Relaxed point defects in MgSiN2 (Pna21)

Each is one defect in a periodic cell, named by the atoms that it adds and removes. Nearby atoms may have rearranged, and its site needn't be the most stable one. Unless it was free, the lattice is the bulk crystal's, which may come from another functional.

One interstitial N atom (Mg16N33Si16, charge -2, atomic moments summing to 0.7 μB), loosely relaxed in r2SCAN:
65
Lattice="-5.2717 -6.4536 4.9853 5.2717 -6.4536 4.9853 -5.2717 6.4536 4.9853" pbc="T T T"
N -2.045 -0.971 1.99
N 0.583 -2.228 2.05
Si -0.365 -0.823 2.493
N -2.867 -2.618 4.122
N -0.272 -0.633 4.237
N -3.14 -5.433 4.527
N 2.069 -5.441 4.473
N -0.542 -4.163 4.556
N -3.254 0.991 4.573
Si 0.383 -5.615 4.94
Mg -4.801 -2.389 4.883
Mg -4.777 3.98 4.917
Si -4.823 -5.633 4.994
Si 3.03 -4.064 4.958
Si -2.245 -3.99 4.961
Mg 0.489 -2.41 4.954
Si -4.979 0.831 4.995
Si -2.279 2.367 5.035
Mg -2.278 -0.85 5.082
N -4.054 -1.255 6.379
N -4.966 -5.879 6.716
N 0.215 -5.814 6.668
N 2.86 -3.945 6.696
N -2.401 -3.767 6.667
N -5.295 0.8 6.702
N -2.408 2.572 6.753
N 0.56 -8.654 6.96
N -2.084 -7.474 6.978
N 0.675 -2.244 7.037
N -7.267 -1.083 6.978
N -1.834 -0.968 7.161
Mg -3.21 0.676 7.317
Si 2.255 -8.839 7.399
Si -0.399 -7.253 7.417
Mg 2.102 -5.715 7.445
Mg -3.05 -5.608 7.38
Mg -0.47 -3.959 7.356
Si -3.088 -2.328 7.445
Si -5.519 -0.889 7.391
Si -3.003 -8.886 7.479
Mg -5.865 -4.291 7.538
Si -0.202 -0.808 7.53
Mg -5.777 2.541 7.464
N -4.942 -2.641 7.622
N -0.306 -7.028 9.124
N -2.858 -9.061 9.211
N -8.093 -2.655 9.205
N -2.821 -2.546 9.202
N -5.505 -0.549 9.153
N -0.091 -0.631 9.256
N -0.58 -4.196 9.424
N -0.536 -10.694 9.506
N -3.199 -5.431 9.477
N -5.878 -4.335 9.659
Mg -4.829 -2.451 9.734
Mg -2.102 -0.754 9.792
Mg -2.173 -7.232 9.9
Si -2.252 -3.987 9.916
Mg -7.418 -0.801 9.854
Si -4.86 -5.688 10.011
N -2.387 -3.796 11.638
N -4.825 -5.863 11.737
Mg -5.683 -4.06 12.333
Si -2.922 -8.926 12.448
Mg -2.878 -5.665 12.366

One interstitial Mg atom (Mg17N32Si16, charge +2), loosely relaxed in r2SCAN:
65
Lattice="-5.2717 -6.4536 4.9853 5.2717 -6.4536 4.9853 -5.2717 6.4536 4.9853" pbc="T T T"
N 0.614 -2.266 1.989
N -2.017 -0.986 2.174
Si -0.245 -0.834 2.431
N 0.01 -0.647 4.146
N -2.945 -2.516 4.327
Mg -1.893 -0.692 4.421
N -3.228 -5.403 4.523
N -3.229 0.939 4.537
N 2.017 -5.476 4.622
N -0.604 -4.208 4.571
Si -4.905 -5.68 4.944
Mg -4.789 4.012 4.895
Si 0.32 -5.641 5.023
Si 2.994 -4.072 4.992
Si -2.294 -4.01 5.041
Mg 0.513 -2.474 4.951
Si -4.966 0.909 4.953
Si -2.262 2.383 4.982
Mg -3.778 -0.986 5.759
N -4.99 -5.843 6.669
N 2.93 -3.835 6.71
N -4.952 0.56 6.704
N -2.383 2.581 6.699
N 0.226 -5.838 6.753
N -2.395 -3.864 6.777
N 0.579 -2.259 7.033
N -2.104 -1.023 7.018
N 0.559 -8.708 7.136
N -2.056 -7.466 7.053
N -4.69 -2.221 7.068
N -7.348 -0.998 7.051
Mg 2.163 -5.619 7.349
Mg -5.692 -4.034 7.41
Mg -0.459 -4.012 7.41
Mg -5.683 2.42 7.445
Si -2.983 -8.897 7.469
Si 2.277 -8.869 7.529
Si -0.388 -7.25 7.502
Mg -3.078 -5.676 7.457
Si -0.379 -0.853 7.46
Si -5.696 -0.822 7.542
Si -2.993 -2.476 7.59
Mg -3.023 0.848 7.562
N -2.843 -9.095 9.196
N -8.138 -2.648 9.203
N -0.254 -0.665 9.193
N -5.571 -0.61 9.249
N -0.227 -7.074 9.264
N -2.915 -2.584 9.302
N -0.659 -10.827 9.413
Mg 0.235 -9.093 9.463
N -5.836 -4.286 9.537
N -0.591 -4.171 9.53
N -3.147 -5.416 9.566
Mg -2.209 -7.258 9.936
Mg -7.507 -0.788 9.926
Si -4.817 -5.659 9.972
Si -2.264 -4.004 10.034
Mg -4.869 -2.431 9.951
Mg -2.164 -0.788 9.978
N -4.998 -5.905 11.676
N -2.356 -3.827 11.769
Mg -5.74 -4.124 12.274
Mg -3.086 -5.664 12.416
Si -2.999 -8.883 12.466

One interstitial Si atom (Mg16N32Si17, charge +4), loosely relaxed in r2SCAN:
65
Lattice="-5.2717 -6.4536 4.9853 5.2717 -6.4536 4.9853 -5.2717 6.4536 4.9853" pbc="T T T"
N 0.605 -2.247 2.1
N -2.082 -1.039 2.163
Si -0.366 -0.869 2.554
N -3.058 -2.693 4.316
N -0.24 -0.656 4.264
N -0.498 -4.185 4.482
N -3.124 -5.521 4.569
N 2.183 -5.414 4.569
N -3.201 1.013 4.555
Si 0.464 -5.6 4.933
Si -2.133 -4.146 4.898
Mg 0.554 -2.422 4.938
Mg -2.195 -0.779 4.927
Si -4.885 0.838 4.986
Si -2.288 2.418 5.014
Mg -4.792 4.043 4.96
Si -4.794 -5.745 5.064
Si 3.047 -4.03 5.136
Si -4.171 -3.136 5.623
N -2.68 -3.799 6.586
N 0.266 -5.717 6.652
N -4.987 0.612 6.704
N -5.023 -5.9 6.769
N 2.907 -3.858 6.815
N -2.348 2.611 6.755
N -2.044 -7.446 7.007
N -4.647 -2.232 7.018
N -2.012 -0.993 7.04
N 0.508 -8.627 7.055
N 0.598 -2.241 7.059
N -7.309 -1.015 7.067
Mg -5.707 2.441 7.337
Si -0.386 -7.082 7.381
Mg -3.043 0.807 7.436
Si -2.985 -8.865 7.465
Si 2.196 -8.869 7.503
Mg -3.103 -5.715 7.453
Mg 2.176 -5.671 7.473
Mg -0.398 -3.975 7.492
Si -5.643 -0.764 7.46
Si -0.322 -0.818 7.493
Mg -5.785 -4.142 7.594
Si -2.926 -2.313 7.596
Mg -0.617 -8.876 8.841
N -0.295 -6.956 9.131
N -2.671 -9.042 9.235
N -5.425 -0.588 9.176
N -0.24 -0.583 9.224
N -8.137 -2.603 9.25
N -2.851 -2.575 9.261
N -3.204 -5.408 9.507
N -0.577 -4.186 9.579
N -5.813 -4.229 9.658
N -0.267 -10.535 9.868
Mg -4.787 -2.379 9.899
Mg -7.372 -0.836 9.895
Mg -2.19 -7.109 10.01
Si -4.855 -5.704 9.975
Si -2.264 -4.026 10.02
Mg -2.13 -0.771 10.009
N -4.924 -5.909 11.697
Mg -5.623 -4.088 11.85
N -2.443 -3.843 11.76
Mg -3.061 -5.691 12.45
Si -2.993 -8.868 12.519

One interstitial Si atom (Mg16N32Si17, charge +3, atomic moments summing to 0.5 μB), loosely relaxed in r2SCAN:
65
Lattice="-5.2717 -6.4536 4.9853 5.2717 -6.4536 4.9853 -5.2717 6.4536 4.9853" pbc="T T T"
N 0.58 -2.224 2.07
N -2.089 -1.04 2.157
Si -0.38 -0.845 2.547
N -0.255 -0.647 4.263
N -3.07 -2.689 4.35
N 2.146 -5.421 4.54
N -0.53 -4.202 4.463
N -3.115 -5.524 4.603
N -3.198 1.015 4.559
Si 0.44 -5.598 4.918
Mg -4.79 4.059 4.944
Si -2.153 -4.125 5.039
Mg 0.497 -2.432 4.963
Mg -2.211 -0.792 4.951
Si -4.885 0.836 5
Si -2.276 2.418 5.025
Si -4.804 -5.684 5.066
Si 3.005 -4.034 5.076
Si -4.366 -3.16 5.481
N 0.317 -5.728 6.645
N -4.974 0.596 6.713
N -5.038 -5.868 6.771
N 2.946 -3.852 6.774
N -2.26 -3.831 6.764
N -2.356 2.624 6.765
N -2.034 -7.451 7.018
N -4.612 -2.277 6.979
N 0.51 -8.626 7.071
N 0.626 -2.24 7.077
N -7.281 -1.019 7.066
N -2.004 -0.989 7.052
Mg -5.72 2.437 7.338
Si -0.361 -7.067 7.373
Mg -3.069 -5.655 7.426
Mg -3.04 0.794 7.433
Si -3.029 -8.851 7.455
Si 2.195 -8.875 7.527
Mg 2.214 -5.661 7.464
Mg -0.36 -3.994 7.526
Si -5.608 -0.796 7.458
Si -0.312 -0.823 7.508
Mg -5.737 -4.111 7.603
Si -2.851 -2.401 7.556
Mg -0.784 -8.831 8.747
N -0.312 -6.945 9.131
N -2.77 -9.014 9.235
N -8.123 -2.613 9.241
N -5.425 -0.614 9.179
N -0.23 -0.568 9.237
N -2.856 -2.572 9.258
N -3.208 -5.4 9.5
N -0.443 -10.567 9.619
N -0.562 -4.179 9.629
N -5.811 -4.232 9.674
Mg -4.771 -2.392 9.928
Mg -7.371 -0.838 9.896
Mg -2.222 -7.094 10.027
Si -4.852 -5.7 9.983
Si -2.266 -4.015 10.019
Mg -2.141 -0.771 9.982
N -4.897 -5.925 11.701
N -2.454 -3.843 11.762
Mg -5.618 -4.123 11.948
Si -2.967 -8.874 12.506
Mg -3.035 -5.686 12.494

N in place of one Mg atom (Mg15N33Si16, charge +1), loosely relaxed in r2SCAN:
64
Lattice="-5.2717 -6.4536 4.9853 5.2717 -6.4536 4.9853 -5.2717 6.4536 4.9853" pbc="T T T"
N 0.596 -2.225 2.034
N -2.015 -1.008 2.019
Si -0.339 -0.81 2.494
N -2.96 -2.606 4.188
N -0.269 -0.672 4.232
N 2.056 -5.393 4.512
N -3.236 1.002 4.508
N -3.202 -5.456 4.594
N -0.597 -4.14 4.599
Mg 0.493 -2.417 4.949
Si -4.916 0.803 4.912
Mg -4.806 4.005 4.923
Si -4.903 -5.634 5.002
Si 0.373 -5.56 4.958
Si -2.3 -4.016 5.013
Si 3.035 -4.009 4.961
Mg -4.861 -2.449 4.965
Mg -2.208 -0.798 4.953
Si -2.265 2.401 4.973
N -5.035 0.606 6.628
N -5.036 -5.811 6.733
N 0.285 -5.805 6.681
N 2.921 -3.832 6.69
N -2.383 2.602 6.703
N -2.45 -3.802 6.776
N -2.037 -7.479 6.968
N -4.756 -2.202 7.029
N -7.353 -1.003 7.013
N 0.569 -2.236 7.051
N -2.104 -1.035 7.18
Si -0.39 -7.203 7.361
Mg -3.097 -5.673 7.389
Mg 2.23 -5.644 7.405
Mg -0.475 -3.994 7.376
Mg -3.115 0.8 7.407
Si -2.993 -8.879 7.46
Si 2.416 -8.893 7.453
Mg -5.723 -3.988 7.526
Si -3.138 -2.401 7.522
Si -5.676 -0.779 7.465
Si -0.371 -0.84 7.529
Mg -5.662 2.407 7.455
N -0.215 -7.122 9.085
N -5.568 -0.425 9.13
N -2.865 -9.039 9.187
N -8.158 -2.636 9.19
N -0.255 -0.627 9.248
N -0.557 -10.677 9.452
N -3.233 -5.483 9.522
N -5.903 -4.379 9.532
N -0.652 -4.221 9.473
N -3.187 -2.61 9.478
Mg -2.163 -7.253 9.896
Mg -7.404 -0.846 9.866
Mg -2.205 -0.716 9.9
Si -4.924 -5.705 9.983
Si -2.297 -4.134 10.058
N -4.488 -2.374 10.166
N -4.471 -2.203 11.584
N -5.016 -5.894 11.716
N -2.326 -3.921 11.765
Mg -5.721 -4.07 12.29
Si -3.003 -8.881 12.453
Mg -3.095 -5.708 12.47

N in place of one Mg atom (Mg15N33Si16, charge +3), loosely relaxed in r2SCAN:
64
Lattice="-5.2717 -6.4536 4.9853 5.2717 -6.4536 4.9853 -5.2717 6.4536 4.9853" pbc="T T T"
N -2.033 -0.989 2
N 0.574 -2.242 2.064
Si -0.345 -0.815 2.501
N -2.954 -2.623 4.157
N -0.287 -0.676 4.228
N 2.071 -5.409 4.527
N -0.618 -4.318 4.498
N -3.196 -5.486 4.598
N -3.275 0.988 4.568
Mg -4.879 -2.483 4.894
Mg 0.463 -2.457 4.903
Mg -2.214 -0.793 4.935
Si -4.901 -5.651 4.983
Si -2.301 -4.057 4.988
Si 3.056 -3.997 4.965
Si -4.942 0.787 4.975
Si -2.279 2.389 4.999
Mg -4.812 4 4.971
Si 0.455 -5.54 5.059
N -5.05 -5.829 6.711
N 0.278 -5.736 6.744
N -2.396 -3.799 6.75
N 2.943 -3.833 6.694
N -5.042 0.552 6.733
N -2.405 2.609 6.727
N -4.727 -2.281 6.945
N -2.058 -7.463 6.962
N 0.586 -2.255 7.007
N -2.082 -1.016 7.131
N -7.306 -1.006 7.179
Si 2.407 -8.861 7.43
Si -0.454 -7.114 7.402
Mg -3.117 -5.662 7.363
Si -3.094 -2.372 7.397
Si -5.606 -0.91 7.423
Mg -3.089 0.811 7.405
Mg -5.705 2.398 7.39
Si -3.007 -8.876 7.482
Mg 2.242 -5.62 7.468
Mg -5.722 -4.037 7.542
Mg -0.47 -3.959 7.47
Si -0.342 -0.854 7.491
N -0.262 -7.112 9.118
N -2.865 -9.032 9.21
N -8.198 -2.667 9.212
N -0.213 -0.654 9.213
N -0.557 -10.705 9.409
N -3.317 -2.474 9.383
N -5.192 -0.899 9.378
N -3.269 -5.455 9.482
N -5.917 -4.337 9.566
N -0.692 -4.213 9.56
Mg -2.213 -7.242 9.945
Mg -7.465 -0.888 9.866
Mg -2.091 -0.637 9.908
Si -4.962 -5.692 9.967
N -4.376 -1.845 10.049
Si -2.367 -4.132 10.055
N -4.523 -1.968 11.41
N -4.988 -5.913 11.695
N -2.427 -3.894 11.738
Mg -5.747 -4.121 12.23
Si -3.013 -8.921 12.486
Mg -3.113 -5.702 12.49

N in place of one Mg atom (Mg15N33Si16, charge -1), loosely relaxed in r2SCAN:
64
Lattice="-5.2717 -6.4536 4.9853 5.2717 -6.4536 4.9853 -5.2717 6.4536 4.9853" pbc="T T T"
N 0.571 -2.22 1.999
N -2.058 -0.995 2.023
Si -0.356 -0.806 2.469
N -2.938 -2.619 4.168
N -0.224 -0.684 4.199
N -3.186 -5.484 4.545
N -0.574 -4.182 4.494
N -3.25 0.969 4.509
N 2.075 -5.419 4.566
Si -2.268 -4.049 4.944
Mg 0.458 -2.45 4.943
Mg -2.179 -0.786 4.876
Mg -4.85 4.029 4.874
Si -4.891 -5.637 4.962
Si 0.372 -5.586 4.977
Si 3.044 -4.021 4.977
Mg -4.831 -2.449 4.97
Si -4.901 0.786 4.99
Si -2.286 2.366 4.975
N -5.045 -5.809 6.699
N 0.22 -5.787 6.726
N -2.383 -3.831 6.651
N 2.939 -3.83 6.706
N -5.002 0.602 6.707
N -2.422 2.595 6.713
N 0.557 -8.556 6.949
N -4.662 -2.217 7.025
N 0.581 -2.236 7.045
N -7.306 -1.021 7.03
N -2.042 -0.974 6.964
N -2.103 -7.436 7.085
Mg -3.11 -5.634 7.349
Si 2.331 -8.873 7.438
Mg 2.196 -5.631 7.392
Mg -3.093 0.778 7.431
Mg -5.708 2.425 7.354
Si -3.031 -8.879 7.48
Si -0.455 -7.168 7.516
Mg -0.504 -3.979 7.473
Si -2.97 -2.403 7.466
Si -5.603 -0.822 7.495
Si -0.366 -0.805 7.468
Mg -5.684 -3.968 7.55
N -2.62 -2.606 9.095
N -2.898 -9.064 9.207
N -0.267 -7.096 9.219
N -8.172 -2.653 9.197
N -0.273 -0.591 9.192
N -5.489 -0.491 9.169
N -0.554 -10.666 9.45
N -3.225 -5.44 9.47
N -5.959 -4.433 9.517
N -0.563 -4.276 9.556
Mg -2.212 -7.235 9.896
Si -4.901 -5.683 9.948
Si -2.283 -4.024 9.924
Mg -2.245 -0.813 9.88
Mg -7.237 -1.007 9.981
N -5.152 -2.309 10.645
N -4.956 -5.869 11.686
N -2.407 -3.852 11.668
Mg -5.738 -4.065 12.272
Mg -3.051 -5.695 12.437
Si -2.989 -8.878 12.465

N in place of one Mg atom (Mg15N33Si16, charge -3), loosely relaxed in r2SCAN:
64
Lattice="-5.2717 -6.4536 4.9853 5.2717 -6.4536 4.9853 -5.2717 6.4536 4.9853" pbc="T T T"
N 0.584 -2.192 2.003
N -2.032 -0.956 2.041
Si -0.34 -0.785 2.468
N -0.171 -0.71 4.197
N -2.765 -2.532 4.255
N -3.24 -5.325 4.532
N -0.555 -4.18 4.538
N -3.284 0.997 4.539
N 2.072 -5.406 4.588
Mg -4.791 -2.374 4.743
Si -4.891 -5.581 4.95
Mg -2.136 -0.706 4.913
Mg -4.812 4.097 4.903
Si 0.363 -5.604 4.984
Si -2.245 -3.995 4.988
Si 3.03 -4.001 4.973
Mg 0.449 -2.461 4.964
Si -4.945 0.872 5.009
Si -2.252 2.395 5.025
N -5.007 -5.807 6.684
N 0.234 -5.787 6.734
N -2.36 -3.814 6.71
N 2.918 -3.798 6.697
N -5.05 0.67 6.712
N -2.522 2.535 6.774
N -4.665 -2.168 6.922
N -2.012 -7.519 7.031
N 0.57 -2.201 7.044
N -7.329 -0.997 7.026
N -2.049 -0.951 6.993
Mg -3.035 -5.69 7.259
N 0.619 -8.567 7.382
Mg 2.206 -5.604 7.428
Mg -5.657 -3.939 7.405
Mg -5.726 2.476 7.393
Si -3.021 -8.892 7.488
Si 2.287 -8.812 7.52
Mg -0.474 -3.973 7.486
Si -3.001 -2.379 7.47
Si -5.619 -0.78 7.46
Si -0.373 -0.769 7.469
Mg -3.148 0.766 7.481
Si -0.361 -7.205 7.562
N -2.758 -2.555 9.136
N -5.444 -0.47 9.107
N -2.914 -9.037 9.219
N -8.217 -2.678 9.181
N -0.276 -0.552 9.189
N -0.373 -6.962 9.269
N -6.024 -4.64 9.278
N -0.585 -10.641 9.471
N -3.21 -5.41 9.456
N -0.588 -4.161 9.568
Mg -2.243 -7.213 9.934
Si -4.856 -5.718 9.927
Mg -2.256 -0.788 9.916
Si -2.318 -3.961 9.955
Mg -6.703 -1.589 10.059
N -5.749 -3.365 10.151
N -4.963 -5.845 11.658
N -2.413 -3.799 11.706
Mg -5.662 -3.898 12.16
Si -3 -8.854 12.475
Mg -3.044 -5.656 12.49

N in place of one Mg atom (Mg15N33Si16, charge -5), loosely relaxed in r2SCAN:
64
Lattice="-5.2717 -6.4536 4.9853 5.2717 -6.4536 4.9853 -5.2717 6.4536 4.9853" pbc="T T T"
N 0.602 -2.176 1.977
N -1.994 -0.979 2.039
Si -0.288 -0.715 2.561
N -1.248 1.082 3.85
N 0.189 -0.754 4.244
N -2.744 -2.477 4.276
N 2.067 -5.429 4.534
N -3.231 -5.256 4.492
N -0.548 -4.187 4.556
N -3.468 0.974 4.675
Mg -4.829 -2.321 4.773
Mg -2.006 -0.62 4.841
Si -4.858 -5.564 4.94
Si 3.049 -4.026 4.94
Si -2.139 2.238 4.905
Mg -4.698 4.095 4.894
Si 0.367 -5.629 4.999
Si -2.238 -3.958 4.992
Mg 0.525 -2.519 5.003
Si -5.09 0.895 5.084
N 2.919 -3.793 6.648
N -4.954 -5.788 6.65
N -2.353 -3.776 6.717
N -2.442 2.571 6.706
N 0.278 -5.772 6.768
N -5.166 0.715 6.797
N -4.694 -2.141 6.95
N -2.003 -7.498 7.017
N -7.372 -0.977 6.995
N -2.033 -0.932 6.957
N 0.583 -2.228 7.087
Mg -3.035 -5.659 7.279
Si -3.008 -8.896 7.449
N 0.604 -8.516 7.444
Si -0.353 -0.757 7.449
Mg -3.165 0.803 7.361
Mg -5.773 2.56 7.407
Si 2.288 -8.768 7.54
Mg -0.468 -3.972 7.519
Si -3.006 -2.327 7.464
Si -5.686 -0.766 7.503
Si -0.39 -7.153 7.617
Mg 2.331 -5.596 7.586
Mg -5.686 -3.971 7.586
N -2.778 -2.451 9.137
N -2.876 -9.092 9.169
N -8.068 -2.72 9.159
N -0.218 -0.552 9.177
N -5.502 -0.515 9.169
N -0.535 -6.921 9.317
N -0.569 -10.649 9.442
N -3.271 -5.26 9.399
N -0.645 -4.098 9.601
Mg -2.513 -7.16 9.863
Si -5.021 -5.417 9.87
Si -2.374 -3.874 9.946
Mg -2.17 -0.74 9.938
N -5.598 -3.691 10.121
Mg -6.421 -1.875 10.207
N -4.981 -5.835 11.652
N -2.472 -3.761 11.708
Mg -5.637 -3.919 12.189
Si -2.969 -8.863 12.467
Mg -3.073 -5.633 12.456

N in place of one Mg atom (Mg15N33Si16, charge +2, atomic moments summing to 0.7 μB), loosely relaxed in r2SCAN:
64
Lattice="-5.2717 -6.4536 4.9853 5.2717 -6.4536 4.9853 -5.2717 6.4536 4.9853" pbc="T T T"
N 0.591 -2.226 2.044
N -2.017 -1.02 2.018
Si -0.341 -0.806 2.491
N -2.945 -2.609 4.192
N -0.268 -0.656 4.226
N 2.06 -5.408 4.515
N -3.226 1.001 4.525
N -3.205 -5.459 4.588
N -0.601 -4.187 4.571
Mg -4.856 -2.458 4.95
Mg 0.479 -2.418 4.931
Mg -2.2 -0.795 4.948
Si -4.905 0.804 4.917
Mg -4.81 4.006 4.933
Si -4.902 -5.642 4.998
Si 0.402 -5.544 4.985
Si -2.303 -4.031 5.008
Si 3.037 -4.01 4.963
Si -2.262 2.413 4.974
N -5.03 0.599 6.638
N -5.037 -5.812 6.726
N 0.287 -5.81 6.688
N 2.912 -3.841 6.689
N -2.383 2.608 6.703
N -2.442 -3.806 6.771
N -2.047 -7.473 6.98
N -4.755 -2.207 7.032
N 0.562 -2.241 7.035
N -7.358 -1.006 7.016
N -2.105 -1.035 7.18
Si -0.419 -7.176 7.387
Mg -3.11 -5.664 7.398
Mg 2.236 -5.651 7.425
Mg -0.473 -3.991 7.394
Si -5.684 -0.796 7.41
Mg -3.102 0.802 7.401
Mg -5.651 2.407 7.438
Si -3 -8.883 7.469
Si 2.433 -8.907 7.461
Mg -5.731 -4 7.512
Si -3.127 -2.397 7.489
Si -0.366 -0.839 7.516
N -0.222 -7.122 9.1
N -5.611 -0.421 9.123
N -2.872 -9.046 9.192
N -8.171 -2.635 9.186
N -0.244 -0.634 9.235
N -0.556 -10.682 9.456
N -3.234 -5.464 9.53
N -5.888 -4.34 9.529
N -0.644 -4.223 9.487
N -3.212 -2.609 9.498
Mg -2.184 -7.254 9.891
Mg -7.469 -0.854 9.887
Mg -2.171 -0.701 9.904
Si -4.928 -5.692 9.98
Si -2.277 -4.148 10.075
N -4.411 -2.303 10.175
N -4.446 -2.204 11.544
N -5.022 -5.883 11.709
N -2.318 -3.932 11.772
Mg -5.735 -4.08 12.303
Si -3.016 -8.893 12.45
Mg -3.108 -5.709 12.468

N in place of one Mg atom (Mg15N33Si16, charge +4, atomic moments summing to 0.7 μB), loosely relaxed in r2SCAN:
64
Lattice="-5.2717 -6.4536 4.9853 5.2717 -6.4536 4.9853 -5.2717 6.4536 4.9853" pbc="T T T"
N -2.03 -0.987 1.993
N 0.578 -2.248 2.083
Si -0.346 -0.816 2.478
N -2.953 -2.62 4.154
N -0.308 -0.639 4.219
N 2.068 -5.406 4.523
N -0.618 -4.314 4.502
N -3.193 -5.478 4.596
N -3.279 0.979 4.562
Mg -4.87 -2.466 4.899
Mg 0.461 -2.471 4.892
Mg -2.238 -0.805 4.95
Si -4.886 -5.658 4.992
Si -2.299 -4.051 4.99
Si 3.04 -3.997 4.977
Si -4.953 0.79 4.973
Si -2.357 2.384 5.006
Mg -4.82 4.011 4.973
Si 0.453 -5.537 5.06
N -5.028 -5.844 6.711
N 0.273 -5.737 6.743
N 2.92 -3.835 6.701
N -5.044 0.557 6.728
N -2.356 2.616 6.72
N -2.396 -3.793 6.751
N -4.725 -2.275 6.949
N -2.057 -7.462 6.957
N 0.586 -2.236 6.996
N -2.083 -1.004 7.131
N -7.303 -1.003 7.184
Si 2.411 -8.861 7.428
Si -0.455 -7.114 7.4
Mg -3.099 -5.659 7.361
Mg -5.718 -4.043 7.421
Si -3.09 -2.369 7.401
Si -5.604 -0.904 7.427
Mg -3.098 0.815 7.41
Mg -5.709 2.396 7.401
Si -2.994 -8.866 7.484
Mg 2.228 -5.63 7.456
Mg -0.467 -3.952 7.462
Si -0.346 -0.848 7.494
N -0.262 -7.107 9.117
N -2.861 -9.031 9.208
N -8.19 -2.66 9.213
N -0.211 -0.646 9.212
N -3.321 -2.48 9.376
N -5.189 -0.897 9.375
N -0.557 -10.702 9.468
N -3.257 -5.447 9.49
N -5.996 -4.484 9.45
N -0.684 -4.206 9.556
Mg -7.462 -0.872 9.864
Mg -2.094 -0.63 9.899
Mg -2.195 -7.253 9.954
Si -4.896 -5.735 10
N -4.375 -1.844 10.046
Si -2.35 -4.119 10.058
N -4.527 -1.976 11.407
N -4.987 -5.884 11.707
N -2.42 -3.892 11.737
Mg -5.752 -4.14 12.377
Si -3.017 -8.909 12.479
Mg -3.094 -5.696 12.5

N in place of one Mg atom (Mg15N33Si16, charge -2, atomic moments summing to 0.7 μB), loosely relaxed in r2SCAN:
64
Lattice="-5.2717 -6.4536 4.9853 5.2717 -6.4536 4.9853 -5.2717 6.4536 4.9853" pbc="T T T"
N 0.585 -2.2 2.026
N -2.03 -0.981 2.024
Si -0.353 -0.784 2.467
N -0.229 -0.64 4.201
N -2.748 -2.565 4.258
N -0.546 -4.2 4.535
N -3.279 0.961 4.494
N -3.222 -5.375 4.551
N 2.08 -5.418 4.574
Mg -4.78 -2.372 4.738
Mg 0.429 -2.443 4.924
Mg -2.166 -0.754 4.935
Mg -4.842 4.097 4.914
Si -4.888 -5.599 4.958
Si 0.371 -5.623 4.974
Si -2.232 -4.024 4.996
Si 3.029 -4.014 4.974
Si -4.954 0.859 5.005
Si -2.371 2.365 4.955
N -5.013 -5.806 6.7
N 0.233 -5.806 6.721
N -2.356 -3.825 6.715
N 2.903 -3.815 6.701
N -5.011 0.669 6.713
N -2.437 2.576 6.696
N -4.661 -2.178 6.917
N -2.02 -7.504 7.047
N 0.573 -2.191 7.016
N -7.318 -1.003 7.025
N -2.051 -0.956 7.003
Mg -3.04 -5.681 7.29
Mg -5.671 -3.941 7.336
N 0.631 -8.568 7.439
Mg 2.19 -5.65 7.369
Mg -5.735 2.459 7.404
Si -3.01 -8.882 7.478
Si 2.297 -8.831 7.526
Mg -0.461 -3.98 7.464
Si -3.001 -2.392 7.472
Si -5.601 -0.788 7.456
Si -0.374 -0.772 7.469
Mg -3.104 0.79 7.469
Si -0.359 -7.21 7.565
N -2.787 -2.577 9.144
N -5.437 -0.507 9.112
N -2.911 -9.057 9.204
N -8.232 -2.675 9.169
N -0.278 -0.561 9.19
N -0.382 -6.964 9.274
N -5.971 -4.416 9.403
N -0.576 -10.648 9.49
N -3.22 -5.414 9.465
N -0.579 -4.166 9.562
Mg -2.246 -7.225 9.931
Si -4.855 -5.699 9.948
Mg -2.265 -0.806 9.897
Si -2.311 -3.971 9.958
Mg -6.857 -1.452 10.046
N -5.623 -3.255 10.206
N -4.977 -5.825 11.672
N -2.412 -3.818 11.707
Mg -5.62 -3.895 12.237
Si -3.008 -8.852 12.447
Mg -3.042 -5.667 12.492

N in place of one Mg atom (Mg15N33Si16, charge -4, atomic moments summing to 0.7 μB), loosely relaxed in r2SCAN:
64
Lattice="-5.2717 -6.4536 4.9853 5.2717 -6.4536 4.9853 -5.2717 6.4536 4.9853" pbc="T T T"
N 0.611 -2.204 1.947
N -1.988 -0.944 2.081
Si -0.26 -0.767 2.511
N -1.253 1.307 4.15
N 0.094 -0.721 4.205
N -2.786 -2.466 4.267
N -3.249 -5.255 4.525
N -0.568 -4.174 4.535
N 2.054 -5.418 4.569
N -3.562 0.93 4.556
Mg -4.83 -2.346 4.822
Mg -2.012 -0.594 4.823
Si -2.47 2.211 4.925
Mg -4.767 4.122 4.86
Si 0.337 -5.615 5.004
Si -4.88 -5.544 4.958
Si 3.041 -4.014 4.958
Si -2.255 -3.943 4.988
Mg 0.485 -2.488 4.993
Si -5.15 0.847 5.063
N -4.988 -5.771 6.688
N -2.354 -3.763 6.709
N 2.94 -3.785 6.678
N -2.4 2.561 6.654
N 0.241 -5.763 6.767
N -5.137 0.699 6.78
N -2.032 -0.907 6.945
N -2.003 -7.523 6.991
N -4.683 -2.139 6.965
N -7.36 -0.985 7.017
N 0.58 -2.217 7.1
Mg -3.02 -5.667 7.243
N 0.595 -8.522 7.322
Si -2.998 -8.892 7.432
Mg -3.155 0.794 7.432
Mg -5.779 2.537 7.386
Si 2.275 -8.767 7.53
Mg 2.283 -5.586 7.509
Mg -0.488 -3.966 7.526
Si -2.992 -2.318 7.461
Si -5.67 -0.773 7.511
Si -0.357 -0.74 7.456
Si -0.4 -7.169 7.593
Mg -5.65 -3.935 7.68
N -2.72 -2.459 9.127
N -2.911 -9.1 9.155
N -8.099 -2.706 9.191
N -5.503 -0.513 9.173
N -0.246 -0.524 9.185
N -0.527 -6.996 9.303
N -0.585 -10.634 9.436
N -3.191 -5.348 9.397
N -0.644 -4.122 9.606
Mg -2.451 -7.208 9.891
Si -4.918 -5.448 9.898
Si -2.372 -3.901 9.94
N -5.19 -3.636 9.982
Mg -2.194 -0.738 9.953
Mg -6.327 -1.946 10.214
N -4.94 -5.838 11.654
N -2.47 -3.759 11.707
Mg -5.59 -3.944 12.157
Si -2.973 -8.856 12.478
Mg -3.047 -5.642 12.496
